Relaxed structures from a DFT study of the aqueous equilibrium [Zn(NH2OH)(H2O)5]²⁺ ⇌ [Zn(NH2OH)(OH)(H2O)4]⁺ + H⁺; ligand, in any protonation state: hydroxylamine

They can include metastable forms and fragments. Learned potentials proposed many of the starting structures.

A dissolved species (13 H, 1 N, 6 O and 1 Zn atoms, charge +2, singlet), relaxed in B3LYP-D4 in a continuum of water:
21
pbc="F F F"
Zn 0.079 0.277 0.017
N -0.627 -1.596 0.764
O -0.647 -2.56 -0.276
H -0.033 -1.953 1.522
H -1.579 -1.504 1.139
O 2.038 -0.502 -0.425
O -0.622 -0.304 -1.925
O -1.805 1.23 0.402
O 0.783 0.874 1.947
O 0.801 2.126 -0.752
H -1.043 -3.375 0.08
H 2.03 -1.386 -0.829
H 2.608 -0.585 0.358
H -0.745 -1.272 -1.912
H -0.006 -0.126 -2.653
H -2.354 1.358 -0.39
H -1.746 2.106 0.818
H 0.191 0.682 2.692
H 0.979 1.823 2.013
H 1.557 2.039 -1.355
H 0.141 2.648 -1.237

A dissolved species (11 H, 1 N, 5 O and 1 Zn atoms, charge +2, singlet), relaxed in B3LYP-D4 in a continuum of water:
18
pbc="F F F"
Zn -0.139 0.311 0.127
N 0.034 -1.658 -0.502
O 0.834 -1.764 -1.664
H 0.454 -2.233 0.24
H -0.894 -2.053 -0.703
O -1.835 1.382 -0.281
O 1.328 1.246 1.21
O -1.06 -0.224 1.971
O 0.71 1.041 -1.673
H 1.4 1.717 -1.574
H -0.531 -0.792 2.556
H 2.205 1.293 0.793
H -2.305 1.755 0.484
H 1.476 0.933 2.118
H -1.737 2.109 -0.92
H -1.923 -0.663 1.897
H 1.126 0.304 -2.157
H 0.858 -2.703 -1.922

A dissolved species (13 H, 1 N, 6 O and 1 Zn atoms, charge +2, singlet), relaxed in B3LYP-D4 in a continuum of water:
21
pbc="F F F"
Zn 0.217 -0.014 -0.2
N -1.506 0.805 0.762
O -1.941 -0.054 1.803
H -1.297 1.725 1.165
H -2.283 0.929 0.102
O -0.999 -1.533 -1.123
O 1.889 -0.989 -1.092
O 0.001 1.148 -1.979
O 0.61 -1.154 1.572
O 1.457 1.583 0.542
H -2.681 0.38 2.263
H -0.493 -2.296 -1.446
H -1.696 -1.907 -0.56
H 2.646 -1.114 -0.496
H 2.246 -0.527 -1.868
H -0.788 0.934 -2.503
H -0.03 2.11 -1.846
H -0.204 -1.127 2.108
H 0.793 -2.095 1.419
H 1.85 1.39 1.409
H 2.207 1.808 -0.033

A dissolved species (13 H, 1 N, 6 O and 1 Zn atoms, charge +2, singlet), relaxed in B3LYP-D4 in a continuum of water:
21
pbc="F F F"
Zn 0.302 -0.005 -0.177
N -1.472 0.798 0.71
O -2.442 -0.223 0.871
H -1.286 1.212 1.631
H -1.873 1.536 0.119
O -0.874 -1.606 -0.98
O 2.073 -0.804 -1.039
O 0.049 1.057 -2.028
O 0.786 -1.201 1.548
O 1.459 1.651 0.528
H -3.259 0.188 1.206
H -0.505 -2.493 -0.835
H -1.727 -1.595 -0.508
H 2.057 -0.853 -2.009
H 2.306 -1.697 -0.737
H -0.762 0.831 -2.513
H 0.031 2.023 -1.934
H 1.379 -0.762 2.181
H 0.02 -1.489 2.072
H 1.319 1.904 1.456
H 2.418 1.528 0.436

A dissolved species (13 H, 1 N, 6 O and 1 Zn atoms, charge +2, singlet), relaxed in B3LYP-D4 in a continuum of water:
21
pbc="F F F"
Zn 0.53 0.01 0.095
N -2.392 0.551 -0.775
O -1.568 -0.528 -0.337
H -2.917 0.89 0.038
H -3.064 0.16 -1.442
O 2.498 0.652 0.485
O -0.063 1.005 1.874
O 0.685 -1.793 1.182
O 1.187 -1.018 -1.637
O 0.024 1.692 -1.064
H -0.956 1.543 -1.194
H -2.076 -1.137 0.229
H 2.839 0.429 1.368
H 3.165 0.323 -0.14
H -0.967 0.794 2.162
H -0.033 1.974 1.813
H 0.575 -1.696 2.143
H 0.054 -2.484 0.918
H 1.565 -1.897 -1.465
H 0.494 -1.162 -2.303
H 0.42 1.694 -1.95

A dissolved species (13 H, 1 N, 6 O and 1 Zn atoms, charge +2, singlet), relaxed in B3LYP-D4 in a continuum of water:
21
pbc="F F F"
Zn 0.208 -0.033 -0.209
N -1.515 0.801 0.738
O -1.856 0.061 1.897
H -1.333 1.773 1.015
H -2.327 0.808 0.11
O -0.974 -1.561 -1.149
O 1.891 -0.988 -1.108
O -0.006 1.151 -1.975
O 0.6 -1.187 1.554
O 1.449 1.552 0.564
H -2.594 0.516 2.341
H -0.462 -2.348 -1.399
H -1.719 -1.896 -0.625
H 2.65 -1.109 -0.514
H 2.243 -0.518 -1.882
H -0.816 0.975 -2.481
H 0.007 2.112 -1.834
H -0.185 -1.093 2.126
H 0.699 -2.141 1.398
H 1.831 1.347 1.433
H 2.208 1.778 0.001

A dissolved species with 12 outer waters (37 H, 1 N, 18 O and 1 Zn atoms, charge +2, singlet), relaxed in B3LYP-D4 in a continuum of water:
57
pbc="F F F"
Zn -0.05 -0.182 -0.533
N -1.679 0.466 0.706
O -1.947 -0.44 1.771
H -1.426 1.376 1.121
H -2.549 0.595 0.181
O -1.443 -1.535 -1.543
O 1.515 -0.911 -1.774
O -0.481 1.373 -1.941
O 0.388 -1.69 0.969
O 1.335 1.124 0.515
H -2.482 0.058 2.462
H -0.964 -2.223 -2.059
H -2.013 -2.018 -0.889
H 2.285 -1.318 -1.287
H 1.865 -0.198 -2.355
H -1.358 1.205 -2.368
H -0.51 2.282 -1.531
H -0.405 -1.714 1.535
H 0.542 -2.6 0.605
H 2.004 0.605 1.016
H 1.829 1.773 -0.046
O -3.012 -2.597 0.393
H -2.723 -1.911 1.037
H -2.687 -3.436 0.755
O -0.363 2.89 1.849
H -0.55 2.796 2.807
H 0.361 2.266 1.63
O 3.4 -2.264 -0.414
H 2.78 -3.01 -0.276
H 3.4 -1.79 0.445
O 1.143 -3.983 -0.22
H 0.833 -3.932 -1.154
H 0.969 -4.887 0.082
O 2.437 3.006 -1.119
H 2.454 2.533 -1.984
H 3.317 3.392 -0.996
O 0.372 -3.196 -2.731
H 0.929 -2.387 -2.647
H 0.491 -3.53 -3.633
O -2.832 0.418 -2.889
H -2.463 -0.418 -2.519
H -2.904 0.27 -3.844
O -3.247 1.02 3.542
H -3.672 0.517 4.253
H -2.549 1.56 3.982
O 2.789 -0.77 1.872
H 3.05 -0.78 2.805
H 1.909 -1.211 1.819
O 1.911 1.37 -3.245
H 1.989 1.468 -4.206
H 0.953 1.46 -3.026
O -0.247 3.805 -0.807
H -0.411 3.655 0.147
H 0.729 3.745 -0.892
O -1.143 2.529 4.522
H -0.527 2.035 5.088
H -1.344 3.338 5.02

A dissolved species (12 H, 1 N, 6 O and 1 Zn atoms, charge +1, singlet), relaxed in B3LYP-D4 in a continuum of water:
20
pbc="F F F"
Zn -0.057 0.051 -0.083
N 0.845 -1.699 0.826
O 0.465 -2.817 0.03
H 0.522 -1.884 1.781
H 1.869 -1.685 0.86
O -1.795 -0.115 1.26
O 1.807 0.542 -1.142
O 0.769 1.307 1.49
O -0.853 1.887 -0.937
O -0.863 -1.186 -1.436
H 0.114 1.743 2.059
H -2.3 0.709 1.35
H -1.682 1.739 -1.42
H 2.206 -0.224 -1.586
H -1.056 2.581 -0.289
H -0.098 -2.362 -0.687
H -2.433 -0.76 0.915
H 1.338 2.021 1.163
H 1.674 1.198 -1.845
H -0.473 -1.046 -2.311

A dissolved species (10 H, 1 N, 5 O and 1 Zn atoms, charge +1, singlet), relaxed in B3LYP-D4 in a continuum of water:
17
pbc="F F F"
Zn -0.345 0.272 -0.1
N 1.107 -1.192 0.368
O 0.482 -2.035 1.33
H 1.968 -0.833 0.796
H 1.391 -1.787 -0.417
O -1.661 -0.536 1.09
O 0.359 1.76 1.327
O -0.133 1.811 -1.448
O -1.124 -0.811 -1.825
H 0.468 1.4 2.222
H -0.428 -1.611 1.43
H -0.031 1.57 -2.384
H 0.555 2.471 -1.262
H -1.494 -1.674 -1.577
H -1.843 0.022 1.86
H 1.21 2.178 1.115
H -0.479 -1.005 -2.525

A dissolved species (12 H, 1 N, 6 O and 1 Zn atoms, charge +1, singlet), relaxed in B3LYP-D4 in a continuum of water:
20
pbc="F F F"
Zn -0.19 0.159 -0.076
N 2.101 -0.916 1.202
O 1.081 0.058 1.453
H 3.007 -0.457 1.342
H 2.038 -1.63 1.935
O 1.08 -1.218 -1.148
O -1.547 1.433 1.028
O -1.54 0.383 -1.73
O -1.516 -1.514 0.493
O 0.821 1.859 -1.026
H 0.673 -2.084 -1.304
H 1.666 -1.319 -0.303
H -1.122 1.884 1.775
H -1.947 2.141 0.498
H -1.101 0.392 -2.596
H -2.178 -0.348 -1.775
H -1.969 -1.342 1.334
H -1.023 -2.338 0.64
H 1.432 2.288 -0.406
H 0.234 2.568 -1.334

A dissolved species (8 H, 1 N, 4 O and 1 Zn atoms, charge +1, singlet), relaxed in B3LYP-D4 in a continuum of water:
14
pbc="F F F"
Zn 0.043 -0.677 -0.441
N 0.873 0.412 1.094
O 0.153 1.622 1.243
H 0.841 -0.104 1.982
H 1.859 0.635 0.906
O -1.971 -0.591 0.05
O 0.54 -2.359 -1.116
O -0.074 0.731 -1.953
H -0.078 1.658 -1.659
H 1.188 -2.789 -0.538
H -2.344 -1.421 0.392
H 0.565 2.116 1.975
H -2.217 0.093 0.696
H 0.621 0.674 -2.631

A dissolved species (10 H, 1 N, 5 O and 1 Zn atoms, charge +1, singlet), relaxed in B3LYP-D4 in a continuum of water:
17
pbc="F F F"
Zn -0.084 -0.148 0.208
N -0.027 -0.473 -1.939
O 0.2 -1.863 -2.137
H -0.894 -0.235 -2.433
H 0.727 0.026 -2.422
O 1.581 1.117 0.15
O 0.008 -2.085 0.421
O -0.195 0.281 2.337
O -1.899 0.87 0.09
H 0.765 -2.357 0.96
H 1.696 1.665 -0.644
H 0.325 -0.335 2.878
H -2.143 1.396 0.87
H 0.202 -2.202 -1.183
H 1.673 1.722 0.905
H -2.025 1.454 -0.676
H 0.088 1.167 2.617

A dissolved species with 12 outer waters (36 H, 1 N, 18 O and 1 Zn atoms, charge +1, singlet), relaxed in B3LYP-D4 in a continuum of water:
56
pbc="F F F"
Zn -0.1 -0.21 0.249
N 0.486 -1.997 1.336
O -0.123 -3.126 0.716
H 0.161 -1.981 2.307
H 1.494 -2.176 1.359
O -2.025 -0.296 1.392
O 1.711 0.11 -0.872
O 0.808 0.915 1.844
O -0.794 1.677 -0.564
O -0.98 -1.473 -1.137
H 0.22 1.363 2.501
H -2.405 0.611 1.423
H -1.293 1.479 -1.388
H 2.397 -0.597 -0.729
H -1.432 2.082 0.064
H -0.61 -2.689 -0.047
H -2.662 -0.851 0.878
H 1.4 1.605 1.471
H 1.517 0.138 -1.844
H -0.39 -1.862 -1.807
O -1.701 0.444 -2.816
H -2.539 0.312 -3.282
H -1.57 -0.351 -2.215
O 1.919 -3.915 -1.108
H 1.211 -3.817 -0.438
H 1.543 -3.489 -1.912
O -2.446 2.421 1.531
H -1.959 2.429 2.393
H -3.25 2.946 1.656
O 3.493 -1.83 -0.342
H 4.304 -1.818 -0.872
H 3.004 -2.647 -0.625
O 0.064 3.434 5.809
H 0.995 3.678 5.689
H -0.395 4.281 5.927
O 2.28 1.7 -5.342
H 1.886 1.669 -6.228
H 2.3 2.644 -5.119
O -3.416 -1.95 -0.287
H -2.542 -1.865 -0.769
H -4.065 -1.499 -0.847
O -0.91 1.95 3.699
H -1.162 1.063 4.047
H -0.569 2.48 4.457
O 0.833 -2.552 -3.252
H 0.394 -2.946 -4.02
H 0.963 -1.597 -3.471
O -1.494 -0.729 4.05
H -1.755 -0.705 3.098
H -2.287 -1.024 4.524
O 0.976 0.152 -3.481
H 1.399 0.73 -4.16
H 0.021 0.382 -3.449
O 2.576 2.426 0.337
H 2.172 3.202 -0.079
H 2.347 1.671 -0.255
